Relaxed structures: Fm-3m VH2(111) on Fm-3m TiC(100)

6 cells of VH2(111) on 5 of TiC(100), with [10-1] along [011]; the film is strained by +3.5% and −0.5% in the plane and −0.8% along its normal. The learned potential PET-MAD placed the film on the substrate, for up to three pairs of terminations. DFT then relaxed up to 6 Å on each side of the interface, with the rest of the substrate held and the rest of the film rigid, and the same atoms of each slab alone.

The interface (30 C, 48 H, 30 Ti and 24 V atoms), relaxed in r2SCAN+rVV10:
132
Lattice="3.0589 0 0 0 15.2945 0 0 0 34.56" pbc="T T F"
C 3.058 0 6.839
C 3.058 3.059 6.839
C 3.058 6.118 6.839
C 3.058 9.177 6.839
C 3.058 12.236 6.839
Ti 1.528 1.53 6.94
Ti 1.528 4.589 6.94
Ti 1.528 7.648 6.94
Ti 1.528 10.707 6.94
Ti 1.528 13.766 6.94
Ti 3.058 0.002 9.029
C 1.528 1.529 9.013
Ti 3.058 3.061 9.029
C 1.528 4.588 9.013
Ti 3.058 6.12 9.029
C 1.528 7.647 9.013
Ti 3.058 9.178 9.029
C 1.528 10.706 9.013
Ti 3.058 12.237 9.029
C 1.528 13.764 9.013
C 3.059 -0.001 11.166
Ti 1.528 1.532 11.174
C 3.059 3.058 11.166
Ti 1.528 4.591 11.174
C 3.059 6.117 11.166
Ti 1.528 7.649 11.174
C 3.059 9.176 11.166
Ti 1.528 10.708 11.174
C 3.059 12.235 11.166
Ti 1.528 13.767 11.174
Ti 0.008 0.003 13.321
C 1.53 1.533 13.342
Ti 0.003 3.058 13.326
Ti 0.003 6.12 13.329
C 1.537 7.642 13.344
Ti 0.004 9.173 13.322
C 1.536 10.705 13.326
Ti 0.007 12.237 13.314
C 1.536 13.767 13.327
C 1.531 4.589 13.359
Ti 1.538 10.712 15.445
Ti 1.531 1.525 15.472
C 0.004 3.064 15.517
Ti 1.532 4.585 15.473
C 0.007 6.104 15.541
Ti 1.55 7.645 15.485
C 0.015 9.181 15.476
C 0.017 12.24 15.474
Ti 1.549 13.766 15.451
C 0.007 15.289 15.481
Ti 0.016 9.205 17.525
Ti 0.03 12.238 17.533
Ti 0.045 3.007 17.587
Ti 3.031 6.145 17.622
Ti 0.009 15.277 17.554
C 1.481 1.473 17.703
C 1.639 7.71 17.689
C 1.471 10.736 17.685
C 1.622 13.737 17.693
C 1.497 4.562 17.886
H 2.342 0.08 19.43
H 0.622 7.253 19.448
H 2.622 9.782 19.399
H 0.472 12.579 19.422
H 0.503 2.646 19.469
H 2.413 5.117 19.519
V 1.17 10.717 19.707
V 1.906 13.634 19.71
V 2.154 8.121 19.893
V 0.807 0.903 19.984
V 2.043 3.41 20.036
V 0.856 5.693 20.177
H 0.749 9.062 20.518
H 2.269 11.851 20.475
H 0.532 14.417 20.505
H 2.28 1.685 20.578
H 0.552 4.065 20.67
H 2.339 6.555 20.686
H 0.724 10.92 21.645
H 2.25 8.371 21.749
H 2.162 13.482 21.674
H 0.667 0.714 21.782
H 2.206 3.259 21.848
H 0.707 5.83 21.94
V 0.725 9.214 22.319
V 2.211 11.762 22.29
V 0.645 14.283 22.32
V 2.192 1.52 22.355
V 0.681 4.086 22.403
V 2.233 6.686 22.411
H 0.668 2.354 22.933
H 0.707 7.531 22.944
H 2.248 10.056 22.912
H 0.679 12.572 22.905
H 2.185 15.099 22.927
H 2.219 4.946 22.955
H 2.219 1.572 24.165
H 0.689 4.121 24.165
H 2.219 6.67 24.165
H 0.689 9.219 24.165
H 2.219 11.768 24.165
H 0.689 14.317 24.165
V 0.689 2.404 24.733
V 2.219 4.953 24.733
V 0.689 7.502 24.733
V 2.219 10.051 24.733
V 0.689 12.6 24.733
V 2.219 15.149 24.733
H 0.69 0.682 25.32
H 2.219 3.231 25.32
H 0.69 5.78 25.32
H 2.219 8.329 25.32
H 0.69 10.878 25.32
H 2.219 13.427 25.32
H 0.69 2.397 26.563
H 2.22 4.946 26.563
H 0.69 7.495 26.563
H 2.22 10.044 26.563
H 0.69 12.593 26.563
H 2.22 15.142 26.563
V 0.691 0.672 27.061
V 2.221 3.221 27.061
V 0.691 5.77 27.061
V 2.221 8.319 27.061
V 0.691 10.868 27.061
V 2.221 13.418 27.061
H 2.223 1.519 27.811
H 0.693 4.068 27.811
H 2.223 6.617 27.811
H 0.693 9.166 27.811
H 2.223 11.715 27.811
H 0.693 14.264 27.811

The strained slab of Fm-3m VH2(111) alone (48 H and 24 V atoms), relaxed in r2SCAN+rVV10:
72
Lattice="3.0589 0 0 0 15.2945 0 0 0 21.6" pbc="T T F"
H 0.742 2.413 6.49
H 2.272 4.962 6.49
H 0.742 7.511 6.49
H 2.272 10.06 6.49
H 0.742 12.609 6.49
H 2.272 15.158 6.49
V 0.742 0.703 7.287
V 2.271 3.252 7.287
V 0.742 5.802 7.287
V 2.272 8.351 7.287
V 0.742 10.9 7.287
V 2.272 13.449 7.287
H 2.272 1.528 7.78
H 0.742 4.077 7.78
H 2.272 6.626 7.78
H 0.742 9.175 7.78
H 2.272 11.724 7.78
H 0.742 14.273 7.78
H 0.742 0.708 9.03
H 2.272 3.257 9.03
H 0.742 5.806 9.03
H 2.272 8.356 9.03
H 0.742 10.905 9.03
H 2.272 13.454 9.03
V 2.272 1.537 9.603
V 0.742 4.086 9.603
V 2.272 6.635 9.603
V 0.742 9.184 9.603
V 2.272 11.733 9.603
V 0.742 14.282 9.603
H 0.742 2.373 10.18
H 2.272 4.921 10.18
H 0.742 7.471 10.18
H 2.272 10.02 10.18
H 0.742 12.569 10.18
H 2.272 15.118 10.18
H 2.272 1.557 11.419
H 0.742 4.106 11.419
H 2.272 6.655 11.419
H 0.742 9.204 11.419
H 2.272 11.753 11.419
H 0.742 14.302 11.419
V 0.742 2.389 11.987
V 2.272 4.938 11.987
V 0.742 7.487 11.987
V 2.272 10.036 11.987
V 0.742 12.585 11.987
V 2.272 15.134 11.987
H 0.743 0.667 12.575
H 2.272 3.216 12.575
H 0.743 5.765 12.575
H 2.272 8.314 12.575
H 0.743 10.863 12.575
H 2.272 13.412 12.575
H 0.743 2.382 13.817
H 2.273 4.931 13.817
H 0.743 7.48 13.817
H 2.273 10.029 13.817
H 0.743 12.578 13.817
H 2.273 15.127 13.817
V 0.745 0.657 14.315
V 2.274 3.206 14.315
V 0.745 5.755 14.315
V 2.274 8.305 14.315
V 0.745 10.854 14.315
V 2.274 13.403 14.315
H 2.276 1.504 15.066
H 0.746 4.053 15.066
H 2.276 6.602 15.066
H 0.746 9.151 15.066
H 2.276 11.7 15.066
H 0.746 14.25 15.066
